Relaxed crystal structures

V4InGaC2 (P-6m2), relaxed in r2SCAN:
{"group": "P-6m2", "cell": {"a": 2.966, "c": 13.139}, "sites": [["V", "2g", 0, 0, 0.3418], ["V", "2h", "1/3", "2/3", 0.1788], ["In", "1a", 0, 0, 0], ["Ga", "1d", "1/3", "2/3", 0.5], ["C", "2i", "2/3", "1/3", 0.2594]]}

Ta2V3C4 (C2/m), relaxed in r2SCAN:
{"group": "C2/m", "cell": {"a": 10.2, "b": 3.039, "c": 7.554, "beta": 123.88}, "sites": [["V", "4i", 0.3841, 0, 0.6225], ["V", "2a", 0, 0, 0], ["Ta", "4i", 0.1916, 0, 0.7904], ["C", "4i", 0.2075, 0, 0.3072], ["C", "4i", 0.405, 0, 0.0987]]}
